Relaxed structures from a DFT study of the midpoint of the slip by 1/6[11-2] on (111) in a random fcc Cu0.5Au0.5 alloy

They can include metastable forms and reference structures, such as a clean host or a free molecule. Learned potentials proposed many of the starting structures, and made any amorphous part.

The alloy (36 Au and 36 Cu atoms), relaxed in r2SCAN with the slip held at 50% of its length:
72
Lattice="8.2491 -4.7626 0 0 9.5253 0 -0.6874 0.3969 13.5195" pbc="T T T"
Au 2.136 -1.197 1.06
Au 3.532 1.171 1.051
Au 4.786 3.721 1.069
Cu 4.92 -1.153 1.252
Cu 6.226 1.079 1.312
Au 1.843 3.438 1.263
Cu 3.448 6.031 1.292
Cu 6.191 -3.542 1.366
Cu 7.445 -1.21 1.419
Cu 0.558 1.21 1.362
Au 7.574 3.654 1.434
Au 0.636 5.946 1.389
Cu 7.608 -2.753 3.431
Au 4.837 -2.673 3.374
Cu 6.259 -0.383 3.448
Cu 1.976 1.932 3.434
Au 3.337 -0.316 3.536
Au 4.956 1.948 3.462
Cu 0.599 4.303 3.505
Au 3.309 4.358 3.458
Cu 7.569 2.037 3.56
Cu 0.7 -0.286 3.651
Au 6.324 4.429 3.706
Au 1.935 6.796 3.711
Au 7.602 0.528 5.621
Au 0.695 2.651 5.62
Au 6.175 -1.998 5.682
Au 3.43 2.703 5.721
Cu 2.013 0.323 5.82
Cu 6.286 2.807 5.822
Cu 2.022 5.17 5.805
Au 4.701 5.199 5.788
Cu 3.325 7.59 5.848
Cu 0.661 7.694 5.805
Au 4.757 0.344 5.922
Cu 7.661 5.098 5.851
Cu 2.096 -1.121 7.916
Cu 0.762 1.095 7.928
Cu 7.639 3.606 7.925
Au 0.689 6.109 7.949
Au 7.544 -1.158 7.979
Cu 6.179 1.136 8.008
Au 4.963 3.433 8.046
Au 2.129 3.452 8.05
Au 6.275 5.88 8.045
Cu 4.746 -1.174 8.053
Cu 3.358 1.054 8.059
Au 3.441 6.083 8.124
Cu 3.417 -0.495 10.138
Au 0.839 -0.443 10.122
Cu 2.03 1.936 10.228
Au 7.475 2.073 10.213
Au 7.6 -2.831 10.296
Au 6.026 -0.472 10.272
Au 4.602 1.903 10.285
Au 0.82 4.374 10.307
Cu 3.539 4.408 10.268
Cu 6.135 4.398 10.301
Cu 4.779 6.709 10.31
Cu 2.124 6.759 10.284
Cu 2.179 0.48 12.27
Cu 3.338 2.79 12.337
Cu 4.865 5.207 12.341
Cu 0.713 7.45 12.386
Au 3.407 -1.849 12.478
Au -0.493 0.318 12.547
Cu 0.785 2.679 12.465
Au 2.215 5.157 12.539
Cu 4.74 0.449 12.587
Au 7.514 0.37 12.573
Au 6.019 2.824 12.573
Au 6.197 -2.067 12.693

The alloy (36 Au and 36 Cu atoms), relaxed in r2SCAN with the slip held at 50% of its length:
72
Lattice="8.2491 -4.7626 0 0 9.5253 0 0 -0.7938 13.5498" pbc="T T T"
Cu 6.949 -3.904 1.142
Au 4.247 0.782 1.062
Au 2.583 3.024 1.133
Cu 4.123 5.721 1.058
Cu 8.183 -1.669 1.237
Au 2.731 -1.514 1.173
Cu 6.906 0.611 1.194
Cu 1.305 0.802 1.18
Au 5.403 3.429 1.159
Cu 5.533 -1.623 1.272
Au 8.227 3.211 1.319
Au 1.356 5.513 1.263
Au 5.512 5.643 3.247
Cu 0.04 0.845 3.325
Cu 2.672 0.774 3.322
Cu 6.959 -1.583 3.383
Cu 1.27 3.145 3.405
Au 5.662 0.732 3.491
Au 3.957 3.124 3.537
Cu 0.01 5.64 3.476
Au 4.048 -1.516 3.614
Au 7.014 3.212 3.726
Au 2.622 5.592 3.72
Cu 1.395 8.071 3.668
Au 1.392 1.461 5.528
Au 0.047 4.112 5.547
Au 6.859 -3.204 5.577
Au 4.127 1.48 5.761
Cu 6.975 1.621 5.842
Cu 2.702 3.974 5.82
Au 5.374 4.018 5.783
Cu 1.336 6.525 5.793
Cu 2.698 -0.86 5.852
Cu 4.001 6.392 5.87
Cu 0.101 8.69 5.851
Au 5.468 -0.865 5.957
Au 8.23 -2.355 7.888
Cu 1.449 -0.087 7.937
Au 1.361 4.923 7.91
Cu 0.094 7.206 7.937
Cu 2.776 7.213 7.94
Cu 5.425 -2.399 8.044
Cu 6.893 -0.033 7.996
Au 2.811 2.237 8.048
Au 6.952 4.704 8.016
Cu 4.054 -0.139 8.077
Au 5.66 2.254 8.064
Au 4.114 4.869 8.131
Cu 4.111 -1.668 10.123
Au 6.73 -1.65 10.194
Au 8.191 0.89 10.202
Au 1.542 7.91 10.17
Au 0.04 0.743 10.257
Cu 2.722 0.746 10.292
Au 5.282 0.729 10.304
Au 1.485 3.172 10.256
Cu 4.224 3.189 10.283
Cu 6.816 3.207 10.307
Cu 5.477 5.485 10.297
Cu 2.766 5.567 10.251
Au 4.083 -3.046 12.37
Cu 2.826 -0.698 12.415
Cu 4.044 1.557 12.449
Cu 5.55 3.99 12.406
Cu 5.499 -0.815 12.478
Cu 1.423 1.521 12.452
Au 6.77 1.585 12.542
Au 0.005 3.939 12.545
Au 2.918 3.955 12.465
Cu 1.403 6.333 12.468
Au 0.125 8.691 12.533
Au 6.836 -3.205 12.612

The alloy (36 Au and 36 Cu atoms), relaxed in r2SCAN with the slip held at 50% of its length:
72
Lattice="8.2491 -4.7626 0 0 9.5253 0 0.6874 0.3969 13.5207" pbc="T T T"
Au 4.194 0.769 1.026
Au 5.387 3.418 1.111
Cu 6.941 -3.922 1.221
Cu 5.551 -1.531 1.178
Cu 1.325 0.749 1.228
Cu 6.884 0.707 1.164
Au 2.555 3.014 1.199
Au 8.233 3.17 1.234
Cu 4.195 5.719 1.189
Au 2.77 7.959 1.176
Cu 8.159 -1.64 1.263
Au 1.351 5.498 1.294
Cu 8.379 -3.183 3.279
Cu 6.907 -0.717 3.264
Au 5.587 1.608 3.325
Au 5.602 6.476 3.323
Cu 2.662 1.504 3.36
Cu 8.193 1.583 3.374
Cu 1.19 3.877 3.398
Au 3.945 3.992 3.483
Cu 1.423 8.817 3.482
Au 4.079 -0.709 3.617
Au 7.085 4.026 3.561
Au 2.606 6.406 3.649
Au 7.547 -2.029 5.462
Au 2.086 2.662 5.595
Au 0.72 5.321 5.585
Cu 0.719 0.349 5.664
Cu 4.671 -2.004 5.845
Au 6.107 0.28 5.791
Au 4.856 2.696 5.792
Cu 7.704 2.842 5.817
Au 6.064 5.195 5.777
Cu 2.072 7.746 5.81
Cu 3.368 0.352 5.879
Cu 3.413 5.172 5.864
Cu 3.467 -1.132 7.926
Cu 2.123 1.101 7.919
Cu 7.511 1.12 7.92
Au 0.653 3.609 7.88
Au 2.047 6.114 7.928
Cu 0.794 8.418 7.887
Au 7.66 -3.616 7.966
Cu 6.113 -1.187 7.97
Cu 4.756 1.032 8.02
Au 3.508 3.42 8.081
Au 6.376 3.452 8.06
Au 4.813 6.063 8.129
Cu 4.799 -0.499 10.086
Au 2.224 -0.437 10.146
Au 7.414 -0.459 10.166
Au 0.736 1.946 10.228
Au 0.599 6.843 10.152
Cu 6.185 -2.842 10.27
Cu 3.395 1.923 10.292
Au 5.941 1.905 10.261
Au 2.192 4.372 10.283
Cu 4.919 4.394 10.29
Cu 7.517 4.425 10.272
Cu 3.464 6.748 10.254
Au 4.796 -1.874 12.35
Cu 6.182 0.373 12.435
Cu 3.501 0.46 12.386
Cu 4.704 2.747 12.416
Cu 6.24 5.202 12.382
Cu 2.093 7.522 12.435
Au 0.813 0.373 12.508
Cu 2.111 2.71 12.462
Au 7.433 2.791 12.457
Au 0.684 5.146 12.526
Au 3.617 5.148 12.522
Au 7.555 -2.027 12.603

The alloy (36 Au and 36 Cu atoms), relaxed in r2SCAN with the slip held at 50% of its length:
72
Lattice="8.2491 -4.7626 0 0 9.5253 0 -0.6874 0.3969 13.5325" pbc="T T T"
Au 4.203 0.791 1.043
Au 2.764 -1.56 1.105
Cu 5.543 -1.515 1.125
Au 2.561 3.034 1.134
Au 5.42 3.38 1.117
Cu 4.159 5.672 1.054
Cu 6.958 -3.952 1.184
Cu 8.156 -1.65 1.227
Cu 6.884 0.711 1.191
Cu 1.331 0.767 1.261
Au 1.326 5.508 1.25
Au -0.008 7.961 1.284
Au 5.516 -3.114 3.168
Cu 6.924 -0.785 3.264
Cu 2.678 1.548 3.341
Cu 0.053 1.617 3.268
Cu 1.259 3.872 3.34
Au 5.651 1.578 3.432
Au 3.944 3.952 3.412
Cu 0.002 6.417 3.405
Cu 1.404 -0.658 3.531
Au 4.067 -0.71 3.504
Au 7.051 4.037 3.636
Au 2.614 6.4 3.572
Au 0.067 4.875 5.42
Au 6.893 -2.422 5.461
Au 1.385 2.233 5.51
Cu 1.342 7.299 5.64
Cu 2.713 -0.064 5.735
Au 4.114 2.307 5.742
Cu 2.679 4.784 5.677
Au 5.353 4.831 5.676
Cu 3.982 7.214 5.715
Cu 6.96 2.422 5.836
Cu 0.113 9.451 5.808
Au 5.477 -0.061 5.862
Au 0.608 6.141 7.847
Cu 2.07 -1.14 7.88
Au 7.542 -1.127 7.868
Cu 0.819 1.091 7.939
Au 2.178 3.382 7.95
Au 6.284 -3.582 8.011
Cu 4.677 -1.224 8.025
Cu 3.441 1.009 7.997
Cu 6.133 1.163 8.045
Cu 7.657 3.664 7.975
Au 3.413 6.005 7.971
Au 4.999 3.487 8.106
Cu 3.402 -0.471 10.072
Au 7.622 -2.811 10.24
Au 6.018 -0.486 10.188
Au 0.852 -0.43 10.163
Cu 2.031 1.947 10.247
Au 7.507 2.063 10.192
Au 0.825 4.373 10.18
Cu 3.531 4.391 10.244
Cu 2.102 6.75 10.152
Cu 4.762 6.659 10.214
Au 4.577 1.906 10.286
Cu 6.157 4.428 10.301
Au 3.406 -1.876 12.291
Cu 2.155 0.495 12.375
Cu 0.747 2.728 12.422
Cu 3.347 2.767 12.419
Au 2.203 5.149 12.433
Cu 4.837 5.18 12.374
Cu 0.713 7.518 12.429
Au 7.545 0.35 12.512
Au -0.53 0.379 12.536
Cu 4.806 0.38 12.457
Au 6.092 2.794 12.481
Au 6.159 -2.057 12.591

The alloy (36 Au and 36 Cu atoms), relaxed in r2SCAN with the slip held at 50% of its length:
72
Lattice="8.2491 -4.7626 0 0 9.5253 0 0 -0.7938 13.5294" pbc="T T T"
Au 4.195 0.792 0.963
Au 2.754 -1.558 1.086
Cu 5.551 -1.489 1.11
Au 2.549 3.013 1.142
Au 5.401 3.383 1.072
Cu 4.198 5.712 1.06
Cu 6.961 -3.953 1.18
Cu 6.888 0.711 1.185
Cu 8.155 -1.65 1.259
Cu 1.314 0.755 1.263
Au 8.232 3.166 1.263
Au 1.348 5.502 1.295
Au 5.549 -3.079 3.177
Cu 6.951 -0.774 3.296
Cu 2.668 1.536 3.345
Cu 0.06 1.606 3.297
Au 5.634 1.57 3.348
Cu 8.246 1.638 3.43
Cu 1.274 3.872 3.382
Au 3.96 3.996 3.369
Cu 1.385 -0.695 3.515
Au 4.048 -0.72 3.453
Au 7.022 4.038 3.572
Au 2.612 6.404 3.625
Au 6.855 -2.401 5.521
Au 1.376 2.245 5.52
Au 0.064 4.89 5.49
Au 4.121 2.318 5.627
Cu 4.022 -2.327 5.736
Cu 0.096 -0.075 5.725
Cu 2.688 -0.075 5.687
Cu 6.954 2.423 5.723
Cu 2.717 4.76 5.708
Au 5.379 4.799 5.679
Cu 1.327 7.293 5.698
Au 5.48 -0.03 5.758
Cu 2.747 -1.493 7.777
Cu 4.004 0.643 7.849
Cu 1.433 0.668 7.841
Cu 6.933 0.748 7.831
Au 1.399 5.704 7.843
Cu 0.065 7.958 7.832
Au 6.95 -4.06 7.881
Au 8.231 -1.572 7.867
Cu 5.456 -1.505 7.872
Au 5.638 2.978 8.035
Au 2.82 3.052 7.952
Au 4.145 5.746 8.045
Cu 4.089 -1.597 10.014
Cu 2.735 0.762 10.136
Au 5.327 0.832 10.062
Au 1.52 7.891 10.112
Au 6.687 -1.672 10.189
Au 0.046 0.717 10.212
Au 8.206 0.831 10.193
Cu 2.752 5.511 10.244
Au 1.465 3.132 10.294
Cu 6.863 3.218 10.293
Cu 4.198 3.252 10.276
Cu 5.499 5.444 10.267
Au 4.11 -3.035 12.274
Cu 5.457 -0.758 12.343
Cu 2.827 -0.699 12.299
Cu 4.038 1.555 12.306
Cu 1.44 1.497 12.433
Au 6.748 1.585 12.439
Cu 5.549 4.001 12.375
Cu 1.401 6.318 12.429
Au 2.915 3.963 12.489
Au 0.153 8.691 12.529
Au 6.868 -3.24 12.592
Au 8.224 -0.834 12.562

The alloy (36 Au and 36 Cu atoms), relaxed in r2SCAN with the slip held at 50% of its length:
72
Lattice="8.2491 -4.7626 0 0 9.5253 0 0.6874 0.3969 13.5387" pbc="T T T"
Au 4.17 0.801 1.028
Cu 4.145 5.659 0.991
Cu 5.535 -1.496 1.121
Au 2.556 3.051 1.116
Au 5.431 3.387 1.061
Au 2.774 7.957 1.058
Cu 6.877 0.719 1.176
Au 8.253 3.163 1.212
Au 1.342 5.503 1.249
Cu 6.982 5.559 1.17
Cu 8.154 -1.638 1.252
Cu 1.326 0.769 1.26
Au 5.527 6.424 3.143
Cu 8.301 -3.145 3.283
Cu 6.931 -0.784 3.285
Cu 2.662 1.548 3.333
Au 5.651 1.564 3.371
Cu 8.253 1.633 3.395
Cu 1.263 3.891 3.359
Au 3.958 3.989 3.351
Au 4.053 -0.721 3.477
Au 7.049 4.034 3.522
Cu 1.401 8.842 3.497
Au 2.61 6.406 3.582
Au 6.842 -2.396 5.497
Au 8.288 0.129 5.467
Au 1.364 2.261 5.504
Au 4.103 2.307 5.605
Au 5.419 4.779 5.625
Cu 2.691 -0.068 5.705
Cu 6.981 2.422 5.681
Cu 8.352 4.7 5.693
Cu 2.716 4.766 5.667
Cu 4.019 7.186 5.713
Cu 1.35 7.299 5.671
Au 5.453 -0.042 5.819
Au 8.216 -1.546 7.849
Cu 1.446 0.704 7.813
Cu 8.336 3.217 7.778
Au 1.386 5.705 7.795
Cu 2.782 8.018 7.794
Cu 5.426 -1.572 7.916
Cu 4.056 0.687 7.946
Cu 6.878 0.738 7.87
Au 2.801 3.047 7.939
Au 5.648 3.001 7.931
Au 6.965 5.481 7.872
Au 4.129 5.675 7.942
Cu 4.069 -0.841 9.961
Au 8.166 1.63 10.023
Au 1.492 8.679 10.014
Au 6.708 -0.859 10.139
Cu 2.689 1.509 10.145
Cu 4.266 3.991 10.101
Cu 6.819 3.992 10.117
Cu 5.482 6.266 10.102
Cu 2.846 6.422 10.109
Au 8.242 -3.237 10.169
Au 1.584 3.991 10.215
Au 5.272 1.539 10.285
Au 4.779 -1.918 12.248
Cu 3.58 0.488 12.295
Au 3.488 5.12 12.31
Cu 6.181 5.18 12.315
Cu 2.129 2.705 12.427
Cu 4.738 2.813 12.446
Au 7.432 2.812 12.389
Cu 2.081 7.503 12.39
Au 0.93 0.388 12.51
Cu 6.2 0.372 12.492
Au 8.878 0.394 12.527
Au 7.563 -2.05 12.629

The alloy (36 Au and 36 Cu atoms), relaxed in r2SCAN with the slip held at 50% of its length:
72
Lattice="8.2473 -4.7616 0 0 9.5232 0 -0.6873 0.3968 13.5256" pbc="T T T"
Cu 0.737 1.104 1.138
Au 7.542 3.581 1.14
Au 6.121 1.136 1.208
Cu 2.145 3.43 1.228
Cu 4.747 3.583 1.237
Cu 2.001 -1.149 1.277
Cu 3.29 1.116 1.298
Au 0.834 5.903 1.311
Cu 3.44 5.975 1.265
Au 7.73 -1.317 1.381
Au 4.605 -1.177 1.359
Au 6.083 5.888 1.373
Au 1.909 1.982 3.372
Au 3.466 4.491 3.362
Cu 4.832 -2.765 3.507
Cu 3.375 -0.366 3.49
Au 4.797 1.992 3.473
Cu 7.574 1.972 3.481
Cu 6.221 4.329 3.503
Cu 2.121 6.794 3.462
Au 0.651 9.001 3.482
Cu 7.484 -2.822 3.616
Au 6.132 -0.471 3.705
Au 0.676 4.486 3.759
Au 3.442 -1.949 5.577
Au 2.098 0.455 5.736
Au 6.366 2.651 5.732
Au 4.902 5.233 5.677
Cu 0.725 7.408 5.706
Au 7.615 -4.291 5.844
Cu 6.289 -1.959 5.818
Cu 4.841 0.447 5.802
Cu 0.595 2.839 5.836
Au 3.353 2.899 5.759
Cu 1.976 5.23 5.849
Cu 7.566 0.337 5.922
Au 4.936 -1.14 7.908
Au 3.411 5.934 7.941
Cu 6.297 -3.507 8.004
Cu 7.528 -1.135 7.973
Cu 0.663 1.196 8.023
Cu 6.286 1.191 7.993
Au 4.97 3.539 8.031
Cu 7.599 3.518 7.98
Cu 0.567 5.968 7.953
Au 1.907 8.357 7.988
Au 3.432 1.2 8.14
Au 1.827 3.583 8.077
Cu 7.557 2.018 10.095
Au 4.854 -2.761 10.218
Cu 4.754 1.935 10.247
Au -0.445 2.083 10.178
Au 6.403 4.397 10.22
Au 1.918 6.738 10.194
Cu 0.8 -0.303 10.257
Cu 3.402 -0.337 10.315
Au 6.235 -0.208 10.271
Au 3.429 4.254 10.33
Cu 0.643 4.442 10.304
Cu 2.124 1.891 10.364
Au 6.13 2.648 12.311
Cu 4.738 0.344 12.425
Cu -0.587 0.477 12.427
Au 6.29 -2.029 12.52
Au 3.429 -1.936 12.474
Cu 1.995 0.412 12.528
Cu 7.541 0.364 12.51
Cu 0.71 2.716 12.54
Cu 4.852 5.101 12.522
Au 0.615 7.686 12.463
Au 3.356 2.633 12.628
Au 1.96 5.108 12.603

The alloy (36 Au and 36 Cu atoms), relaxed in r2SCAN with the slip held at 50% of its length:
72
Lattice="8.2473 -4.7616 0 0 9.5232 0 0 -0.7936 13.539" pbc="T T T"
Cu 1.393 0.767 0.962
Cu 4.07 0.711 1.099
Au 6.834 0.76 1.116
Cu 5.472 3.131 1.061
Cu 2.691 -1.453 1.211
Cu 2.755 2.989 1.171
Au 0.132 3.093 1.179
Au 8.237 3.247 1.19
Au 6.767 5.486 1.24
Au 5.322 -1.632 1.33
Cu 4.115 5.391 1.292
Au 1.489 5.583 1.376
Au 2.603 0.749 3.249
Au 4.194 3.361 3.277
Cu 6.879 3.238 3.446
Cu 8.18 -3.991 3.547
Cu 4.055 -1.592 3.532
Au 5.472 0.812 3.477
Cu 5.494 5.64 3.487
Au 1.343 7.74 3.549
Cu 8.225 0.735 3.558
Cu 2.799 5.562 3.598
Au 6.843 -1.651 3.698
Au 1.395 3.26 3.656
Au 5.579 4.037 5.644
Au 4.147 6.391 5.629
Au 2.791 -0.718 5.732
Au 7.037 1.467 5.742
Au 4.019 1.719 5.699
Cu 6.985 -3.154 5.805
Cu 5.538 -0.745 5.803
Cu 1.29 1.645 5.773
Cu 2.648 4.019 5.815
Cu 1.403 6.203 5.771
Au 0.046 8.812 5.822
Cu 0.036 3.909 5.88
Au 5.637 -2.332 7.912
Cu 8.223 -2.329 7.938
Au 4.086 4.739 7.928
Cu 1.342 0.009 7.998
Cu 6.986 0.006 7.986
Au 2.515 2.38 8.032
Au 5.644 2.354 8.008
Cu 1.255 4.769 7.957
Cu 6.966 4.815 7.986
Cu 0.033 7.097 7.981
Au 2.594 7.184 8.002
Au 4.141 0.01 8.133
Au 0.215 0.88 10.148
Cu 0.009 5.594 10.112
Cu 5.485 0.764 10.246
Au 7.069 3.2 10.216
Au 2.624 5.548 10.193
Au 5.516 5.58 10.223
Cu 1.469 8.025 10.248
Cu 4.108 -1.523 10.328
Au 6.933 -1.392 10.253
Cu 2.791 0.697 10.301
Au 4.107 3.062 10.294
Cu 1.347 3.235 10.282
Cu 2.693 -0.806 12.448
Cu 0.059 -0.728 12.439
Au 6.818 1.536 12.372
Au 1.316 6.445 12.432
Au 6.949 -3.176 12.479
Cu 5.453 -0.841 12.457
Au 4.052 1.402 12.534
Cu 1.4 1.509 12.455
Cu 5.482 3.944 12.507
Cu 0.025 3.971 12.461
Au 4.088 6.398 12.54
Au 2.696 3.871 12.596

The alloy (36 Au and 36 Cu atoms), relaxed in r2SCAN with the slip held at 50% of its length:
72
Lattice="8.2473 -4.7616 0 0 9.5232 0 0.6873 0.3968 13.5147" pbc="T T T"
Cu 1.411 0.704 1.058
Au 6.803 0.721 1.14
Cu 5.422 3.148 1.142
Cu 4.119 5.517 1.106
Au 5.305 -1.6 1.236
Cu 4.006 0.736 1.158
Cu 2.815 3.143 1.158
Au 8.232 3.17 1.2
Au 6.793 5.469 1.183
Cu 2.686 7.985 1.187
Au 0.188 3.039 1.295
Au 1.495 5.564 1.342
Cu 4.02 -0.715 3.29
Au 2.583 1.608 3.251
Au 4.17 4.115 3.303
Cu 5.504 6.329 3.282
Cu 8.229 1.548 3.431
Au 5.501 1.603 3.44
Cu 6.881 3.928 3.352
Cu 8.137 -3.284 3.522
Cu 2.899 6.454 3.474
Au 1.362 8.607 3.499
Au 6.816 -0.905 3.593
Au 1.382 4.097 3.762
Au 4.67 -2.03 5.435
Au 6.345 5.289 5.524
Au 3.551 0.492 5.64
Au 7.674 2.68 5.67
Cu 3.19 5.14 5.702
Cu 7.771 -1.931 5.781
Cu 6.275 0.439 5.782
Au 4.763 2.964 5.783
Cu 2.033 7.387 5.78
Au 0.815 0.46 5.895
Cu 2.035 2.798 5.9
Cu 0.645 5.137 5.971
Au 6.287 -1.181 7.808
Au 4.759 5.913 7.792
Au 3.303 -1.14 7.919
Cu 7.67 -3.509 7.981
Cu 7.628 1.209 7.989
Cu 0.636 3.617 7.982
Au 6.369 3.586 8.007
Cu 1.923 5.955 7.959
Cu 0.735 8.255 7.997
Cu 2.069 1.195 8.053
Au 4.848 1.21 8.114
Au 3.196 3.591 8.083
Au 3.313 6.738 10.106
Cu 0.677 6.767 10.115
Au 6.214 -2.755 10.15
Cu 2.177 -0.315 10.215
Au 7.583 -0.215 10.229
Cu 6.174 1.967 10.244
Au 0.912 2.066 10.186
Au 7.776 4.388 10.232
Cu 4.79 -0.325 10.276
Cu 3.493 1.89 10.302
Au 4.82 4.264 10.269
Cu 1.995 4.441 10.276
Au 4.776 -1.935 12.424
Cu 6.122 0.362 12.425
Au 7.496 2.721 12.392
Au 2.002 7.629 12.379
Au 7.656 -1.962 12.477
Cu 3.382 0.384 12.452
Cu 0.771 0.458 12.457
Au 4.74 2.6 12.54
Cu 2.098 2.683 12.509
Au 3.358 5.063 12.502
Cu 6.182 5.13 12.466
Cu 0.694 5.152 12.47

The alloy (36 Au and 36 Cu atoms), relaxed in r2SCAN with the slip held at 50% of its length:
72
Lattice="8.2473 -4.7616 0 0 9.5232 0 -0.6873 0.3968 13.5319" pbc="T T T"
Cu 1.433 0.714 1.022
Cu 4.047 0.728 1.128
Au 6.821 0.694 1.13
Cu 5.428 3.144 1.105
Cu 2.816 3.153 1.107
Cu 4.113 5.516 1.065
Cu 2.695 -1.513 1.155
Au 0.176 3.033 1.212
Au 6.773 5.469 1.235
Au 1.472 5.589 1.23
Au -0.054 7.937 1.201
Au 5.309 -1.629 1.284
Au 2.626 1.594 3.197
Au 4.163 4.101 3.239
Cu 4.052 -0.716 3.334
Cu 2.808 6.405 3.335
Au 5.526 1.613 3.395
Cu 5.537 6.312 3.397
Au 1.344 8.616 3.421
Cu -0.08 1.528 3.489
Cu 6.885 3.968 3.469
Cu -0.006 6.335 3.485
Au 6.803 -0.913 3.619
Au 1.334 4.064 3.577
Au 4.156 -2.301 5.41
Au 2.788 0.061 5.598
Cu 1.262 2.394 5.605
Au 4.02 2.486 5.639
Cu 2.725 4.832 5.57
Au 5.528 4.86 5.646
Cu 1.444 6.981 5.603
Cu 5.571 0.062 5.698
Cu 6.916 -2.321 5.832
Au 0.006 0.087 5.769
Au 7.056 2.249 5.788
Cu 0.046 4.672 5.809
Au 1.841 3.615 7.828
Au 3.424 5.938 7.802
Au 4.962 -1.187 7.867
Cu 0.531 5.997 7.904
Au 1.885 8.373 7.904
Cu 6.34 -3.578 7.989
Cu 7.534 -1.135 7.983
Cu 6.265 1.163 8.034
Cu 0.644 1.257 7.995
Au 4.995 3.509 8.021
Au 3.416 1.192 8.129
Cu 7.586 3.556 8.062
Cu 7.562 2.005 10.123
Au 1.94 6.76 10.102
Au 4.829 -2.773 10.176
Cu 0.803 -0.287 10.206
Cu 4.798 1.952 10.247
Au -0.465 2.067 10.181
Au 3.398 4.246 10.197
Cu 0.661 4.431 10.164
Cu 3.429 -0.324 10.29
Au 6.231 -0.224 10.261
Cu 2.111 1.911 10.283
Au 6.379 4.385 10.264
Cu 2.012 0.4 12.437
Cu 4.751 0.355 12.446
Au 6.126 2.699 12.402
Au 1.991 5.064 12.444
Au 0.624 7.663 12.372
Au 6.259 -1.994 12.486
Au 3.399 -1.919 12.452
Cu 7.582 0.375 12.455
Cu -0.617 0.468 12.478
Au 3.373 2.608 12.517
Cu 0.727 2.686 12.475
Cu 4.804 5.118 12.47

The alloy (36 Au and 36 Cu atoms), relaxed in r2SCAN with the slip held at 50% of its length:
72
Lattice="8.2473 -4.7616 0 0 9.5232 0 0 -0.7936 13.5376" pbc="T T T"
Cu 1.422 0.716 1.011
Cu 4.116 5.536 1.036
Cu 2.699 -1.527 1.14
Cu 4.033 0.728 1.119
Au 6.829 0.7 1.111
Cu 2.802 3.128 1.087
Cu 5.426 3.153 1.072
Au 5.304 -1.613 1.248
Au 0.169 3.032 1.21
Au 8.216 3.18 1.185
Au 6.774 5.474 1.202
Au 1.487 5.566 1.243
Au 2.617 1.581 3.203
Au 4.14 4.105 3.185
Cu 4.062 -0.736 3.345
Au 5.498 1.611 3.349
Cu 5.513 -3.176 3.354
Au 1.379 -0.907 3.415
Cu 6.905 3.954 3.393
Cu 0.03 6.326 3.435
Cu 2.8 6.394 3.36
Cu 8.166 -3.22 3.481
Au 6.793 -0.878 3.595
Au 1.334 4.045 3.616
Au 4.152 -2.312 5.435
Au 5.583 4.836 5.5
Au 7.065 2.228 5.645
Au 4.03 2.503 5.59
Cu 2.659 4.866 5.647
Cu 6.961 -2.36 5.72
Cu 5.535 0.04 5.724
Au 0.051 0.057 5.727
Au 2.798 0.054 5.665
Cu 1.262 2.42 5.688
Cu 1.436 7.062 5.656
Cu 8.236 -0.093 5.806
Au 4.096 5.56 7.735
Cu 1.226 5.582 7.772
Cu 6.981 -3.929 7.854
Au 5.602 -1.577 7.855
Cu 8.209 -1.589 7.892
Cu 1.38 0.834 7.868
Cu 6.948 0.753 7.941
Au 2.51 3.234 7.86
Au 5.661 3.196 7.856
Cu 0.047 7.869 7.898
Au 2.61 -1.578 8.021
Au 4.153 0.824 8.04
Au 2.618 5.627 10.037
Au 0.192 0.854 10.121
Cu 0.021 5.589 10.093
Au 5.536 5.603 10.112
Cu 5.514 0.769 10.241
Au 4.099 3.036 10.188
Au 7.032 3.136 10.228
Cu 1.359 3.206 10.234
Cu 4.139 -1.464 10.259
Au 6.953 -1.385 10.263
Cu 2.78 0.669 10.278
Cu 1.431 8.032 10.302
Cu 5.437 -0.823 12.434
Cu 1.395 1.495 12.446
Au 6.814 1.525 12.412
Au 2.698 3.882 12.439
Cu 5.491 3.949 12.437
Au 1.32 6.43 12.381
Au 4.096 6.421 12.405
Au 6.949 -3.184 12.462
Cu 2.691 -0.795 12.452
Cu 0.058 -0.736 12.453
Au 4.048 1.413 12.504
Cu 0.033 3.947 12.469

The alloy (36 Au and 36 Cu atoms), relaxed in r2SCAN with the slip held at 50% of its length:
72
Lattice="8.2473 -4.7616 0 0 9.5232 0 0.6873 0.3968 13.5468" pbc="T T T"
Cu 1.408 0.713 0.985
Cu 4.115 5.519 1.05
Cu 4.032 0.711 1.115
Au 6.844 0.689 1.055
Cu 2.809 3.128 1.096
Cu 5.426 3.156 1.054
Au 0.188 3.041 1.185
Au 8.189 3.187 1.164
Au 6.78 5.49 1.187
Au 1.475 5.582 1.234
Cu 2.696 7.998 1.152
Au 5.313 -1.617 1.269
Au 2.61 1.576 3.188
Au 4.154 4.101 3.203
Au 5.493 1.604 3.301
Cu 2.806 6.392 3.35
Cu 4.059 -0.747 3.354
Cu 8.26 1.561 3.403
Cu 6.887 3.971 3.386
Cu 5.523 6.342 3.37
Au 1.359 8.608 3.397
Cu 8.17 -3.213 3.457
Au 6.81 -0.867 3.573
Au 1.354 4.057 3.607
Au 4.133 7.189 5.443
Au 5.575 4.838 5.543
Au 2.793 0.073 5.621
Au 7.046 2.252 5.601
Au 4.053 2.491 5.596
Cu 1.412 7.011 5.604
Cu 6.971 -2.36 5.678
Cu 5.528 0.059 5.676
Cu 1.277 2.424 5.669
Cu 2.673 4.835 5.683
Au 8.293 4.833 5.714
Cu 8.261 -0.061 5.777
Au 5.618 -1.537 7.776
Cu 8.208 -1.54 7.822
Au 4.089 5.543 7.804
Cu 1.257 5.568 7.814
Cu 1.353 0.796 7.881
Cu 6.982 0.796 7.862
Au 5.658 3.137 7.872
Cu 8.296 3.113 7.854
Au 2.499 3.183 7.878
Cu 6.968 5.627 7.867
Au 2.612 7.962 7.871
Au 4.129 0.816 8.06
Au 8.485 -3.093 10.031
Cu 8.226 1.634 9.992
Au 6.933 -0.598 10.117
Au 4.07 3.822 10.116
Au 7.059 4.02 10.06
Au 2.572 6.323 10.078
Au 5.528 6.376 10.121
Cu 1.469 8.826 10.086
Cu 4.109 -0.733 10.204
Cu 5.542 1.592 10.182
Cu 1.354 4.008 10.165
Cu 2.824 1.495 10.275
Cu 0.671 5.16 12.313
Au 7.652 -1.971 12.441
Cu 0.739 0.448 12.387
Cu 6.13 0.359 12.441
Cu 2.062 2.68 12.399
Au 7.507 2.717 12.364
Au 2.03 7.673 12.39
Au 4.801 -1.93 12.459
Cu 3.391 0.381 12.467
Au 4.729 2.588 12.517
Au 3.375 5.058 12.48
Cu 6.189 5.125 12.46
